Relaxed structures: Pm-3m SrMg(110) on Fm-3m Pd(111)

4 cells of SrMg(110) on 15 of Pd(111), with [001] along [10-1]; the film is strained by +0.9% and −1.1% in the plane and +0.3% along its normal. The learned potential PET-MAD placed the film on the substrate, for up to three pairs of terminations. DFT then relaxed up to 6 Å on each side of the interface, with the rest of the substrate held and the rest of the film rigid, and the same atoms of each slab alone.

The interface (16 Mg, 90 Pd and 16 Sr atoms), relaxed in r2SCAN+rVV10:
122
Lattice="-8.2673 0 0 4.1336 -11.9328 0 0 0 35.84" pbc="T T F"
Pd -2.753 -11.138 6.657
Pd 0.003 -11.138 6.657
Pd 2.758 -11.138 6.657
Pd -4.131 -8.751 6.657
Pd -1.375 -8.751 6.657
Pd 1.381 -8.751 6.657
Pd -5.509 -6.365 6.657
Pd -2.753 -6.365 6.657
Pd 0.003 -6.365 6.657
Pd -6.887 -3.978 6.657
Pd -4.131 -3.978 6.657
Pd -1.375 -3.978 6.657
Pd -5.509 -1.592 6.657
Pd -2.753 -1.592 6.657
Pd 0.003 -1.592 6.657
Pd -4.133 -10.345 8.912
Pd -1.377 -10.345 8.912
Pd 1.379 -10.345 8.912
Pd -2.755 -7.958 8.912
Pd 0.001 -7.958 8.912
Pd 2.757 -7.958 8.912
Pd -4.133 -5.572 8.912
Pd -1.377 -5.572 8.912
Pd 1.379 -5.572 8.912
Pd -5.511 -3.185 8.912
Pd -2.755 -3.185 8.912
Pd 0.001 -3.185 8.912
Pd -6.888 -0.799 8.912
Pd -4.133 -0.799 8.912
Pd -1.377 -0.799 8.912
Pd -2.756 -9.546 11.139
Pd 0 -9.546 11.139
Pd 2.756 -9.546 11.139
Pd -4.134 -7.16 11.139
Pd -1.378 -7.16 11.139
Pd 1.378 -7.16 11.139
Pd -5.511 -4.773 11.139
Pd -2.756 -4.773 11.139
Pd 0 -4.773 11.139
Pd -6.889 -2.387 11.139
Pd -4.134 -2.387 11.139
Pd -1.378 -2.387 11.139
Pd -5.511 0 11.139
Pd -2.756 0 11.139
Pd 0 0 11.139
Pd 0.004 -11.126 13.334
Pd -1.389 -8.726 13.339
Pd 1.397 -8.728 13.341
Pd 0.002 -6.32 13.344
Pd -2.768 -11.145 13.368
Pd 2.774 -11.148 13.37
Pd -4.132 -8.755 13.399
Pd -5.497 -6.351 13.397
Pd -2.767 -6.349 13.396
Pd -6.884 -3.953 13.383
Pd -4.13 -3.97 13.402
Pd -1.377 -3.952 13.384
Pd -5.514 -1.583 13.379
Pd -2.745 -1.584 13.38
Pd 0.002 -1.585 13.405
Pd -1.406 -10.349 15.516
Pd 1.428 -10.349 15.521
Pd 0.011 -7.888 15.504
Pd -1.396 -5.554 15.606
Pd 1.413 -5.554 15.61
Pd -4.123 -0.765 15.581
Pd -4.126 -10.372 15.674
Pd -5.488 -7.947 15.662
Pd -2.766 -7.949 15.653
Pd -4.126 -5.559 15.724
Pd -5.514 -3.18 15.654
Pd -2.736 -3.181 15.657
Pd 0.009 -3.157 15.659
Pd -6.889 -0.799 15.684
Pd -1.36 -0.799 15.689
Pd 0.014 -9.529 17.575
Pd 0.011 -4.827 17.789
Pd -4.123 -2.331 17.818
Pd -1.328 -11.879 17.884
Pd 1.361 -11.882 17.893
Pd -2.7 -9.548 17.89
Pd 2.73 -9.546 17.908
Pd -1.333 -7.197 17.873
Pd 1.36 -7.196 17.892
Pd -5.52 -4.788 18.028
Pd -2.722 -4.787 18.018
Pd -6.853 -2.395 18.006
Pd -1.39 -2.394 18.013
Pd -4.115 -11.926 18.094
Pd -4.116 -7.189 18.09
Mg -2.386 -6.5 20.045
Mg -6.503 -0.732 20.033
Mg -1.694 -0.722 20.039
Mg -5.809 -6.514 20.052
Sr 0.048 -9.59 20.212
Sr 0.039 -3.809 20.323
Sr -4.093 -3.424 20.341
Sr -4.085 -9.598 20.368
Sr 0.04 -6.643 23.233
Sr -4.091 -0.619 23.24
Mg -2.009 -9.599 23.282
Mg 2.095 -9.604 23.279
Sr -4.09 -6.603 23.323
Mg -6.161 -3.637 23.276
Mg -2.024 -3.637 23.276
Sr 0.042 -0.663 23.315
Sr -4.092 -9.593 26.174
Sr 0.041 -9.593 26.174
Sr -4.092 -3.627 26.174
Sr 0.041 -3.627 26.174
Mg -2.023 -6.607 26.264
Mg 2.111 -6.607 26.264
Mg -6.157 -0.641 26.264
Mg -2.023 -0.641 26.264
Mg -2.026 -9.6 29.003
Mg 2.108 -9.6 29.003
Mg -6.159 -3.634 29.003
Mg -2.026 -3.634 29.003
Sr -4.091 -6.618 29.178
Sr 0.042 -6.618 29.178
Sr -4.091 -0.651 29.178
Sr 0.043 -0.651 29.178

The strained slab of Pm-3m SrMg(110) alone (16 Mg and 16 Sr atoms), relaxed in r2SCAN+rVV10:
32
Lattice="-8.2673 0 0 4.1336 -11.9328 0 0 0 22.4" pbc="T T F"
Sr -4.091 -9.605 6.752
Sr 0.042 -9.597 6.757
Sr -4.091 -3.63 6.752
Sr 0.044 -3.647 6.754
Mg -2.045 -6.62 7.026
Mg 2.13 -6.622 7.028
Mg -6.157 -0.654 7.023
Mg -2.024 -0.656 7.025
Mg -2.03 -9.59 9.628
Mg 2.116 -9.589 9.628
Mg -6.156 -3.626 9.629
Mg -2.024 -3.624 9.627
Sr -4.089 -6.606 9.819
Sr 0.043 -6.612 9.807
Sr -4.09 -0.64 9.812
Sr 0.044 -0.644 9.812
Sr -4.091 -9.594 12.678
Sr 0.043 -9.594 12.678
Sr -4.091 -3.627 12.678
Sr 0.043 -3.627 12.678
Mg -2.022 -6.608 12.768
Mg 2.112 -6.608 12.768
Mg -6.156 -0.642 12.768
Mg -2.022 -0.642 12.768
Mg -2.025 -9.601 15.507
Mg 2.109 -9.601 15.507
Mg -6.158 -3.635 15.507
Mg -2.025 -3.635 15.507
Sr -4.09 -6.619 15.682
Sr 0.044 -6.619 15.682
Sr -4.09 -0.652 15.682
Sr 0.044 -0.652 15.682
